Relaxed point defects in W3Pt2Ni4 (P21/m)

Each is one defect in a periodic cell, named by the atoms that it adds and removes. Nearby atoms may have rearranged, and its site needn't be the most stable one. Unless it was free, the lattice is the bulk crystal's, which may come from another functional.

One Ni vacancy (Ni39Pt20W30), relaxed in r2SCAN:
89
Lattice="4.5948 -8.6396 -0.0191 -9.1895 -4.3198 0.0383 6.9494 0 -12.0087" pbc="T T T"
Ni 7.36 -9.717 -11.363
Ni 7.354 -5.397 -11.364
W 4.179 -11.881 -11.3
Ni 2.752 -9.717 -11.342
W 4.205 -7.581 -11.306
W 8.793 -7.553 -11.315
W -0.395 -7.545 -11.284
Ni -1.843 -5.404 -11.325
Ni 2.769 -5.41 -11.345
W 4.182 -3.245 -11.306
Ni 5.004 -9.728 -10.062
Ni 5 -5.407 -10.067
Pt 1.873 -3.242 -10.1
Pt 6.46 -3.241 -10.058
Ni 4.999 -1.078 -10.065
Pt 1.885 -11.879 -10.022
Ni 0.401 -9.715 -10.043
Pt 1.889 -7.56 -10.027
Pt 6.483 -7.559 -10.043
Ni 0.41 -5.396 -10.046
W 2.788 -9.718 -8.767
W -1.809 -5.405 -8.752
W 2.786 -5.393 -8.782
W 7.381 -5.399 -8.791
W 2.784 -1.09 -8.78
Ni 4.239 -7.56 -8.654
Ni 8.83 -7.561 -8.666
Ni 4.233 -3.24 -8.662
Ni -0.362 -7.562 -8.642
Ni -0.358 -3.243 -8.632
Pt 0.398 -9.721 -7.364
Pt 4.995 -9.72 -7.387
Pt 0.399 -5.404 -7.37
Pt 4.994 -5.401 -7.388
W 1.953 -7.562 -7.255
W 6.548 -7.56 -7.271
Pt -4.197 -5.399 -7.347
W 1.953 -3.242 -7.274
W -2.644 -7.56 -7.236
W -2.644 -3.242 -7.233
Ni -0.395 -11.88 -5.964
Ni -1.846 -9.719 -5.98
Ni 2.75 -9.722 -5.998
Ni -0.397 -7.561 -5.986
Ni 4.199 -7.559 -6.005
Ni -1.845 -5.401 -5.981
Ni 2.752 -5.401 -6.003
Ni -0.396 -3.24 -5.988
Ni 4.2 -3.24 -6.01
Ni 2.751 -1.081 -6.005
W 5.001 -9.718 -4.755
W 4.999 -5.4 -4.754
W 0.397 -9.727 -4.729
W -4.197 -5.395 -4.711
W 0.404 -5.397 -4.737
Pt -2.638 -7.557 -4.597
Pt 1.953 -7.561 -4.619
Pt 6.558 -7.56 -4.635
Pt -2.637 -3.243 -4.598
Pt 1.962 -3.236 -4.628
Ni 2.708 -9.722 -3.351
Ni 2.716 -5.391 -3.354
Ni -1.882 -9.725 -3.328
Ni -6.476 -5.395 -3.31
Ni -1.882 -5.405 -3.329
W -5.02 -7.551 -3.198
W -0.427 -7.571 -3.215
W 4.158 -7.558 -3.241
W -5.028 -3.242 -3.153
W -0.423 -3.237 -3.225
Pt 0.472 -5.397 -1.968
Pt 0.472 -1.073 -1.961
Ni -2.646 -11.878 -1.923
Pt -4.123 -9.724 -1.941
Pt 0.456 -9.745 -1.94
Ni -2.632 -7.581 -1.911
Ni 1.952 -7.56 -1.944
Pt -4.133 -5.384 -1.923
Ni -2.635 -3.243 -1.937
Ni 1.957 -3.218 -1.935
W -1.818 -9.763 -0.683
Ni 4.187 -7.559 -0.662
W -6.412 -5.357 -0.666
W -1.844 -5.395 -0.693
W 2.754 -5.394 -0.712
Ni -0.396 -3.24 -0.65
W -1.849 -1.088 -0.693
Ni -4.984 -7.559 -0.626
Ni -0.382 -7.557 -0.644
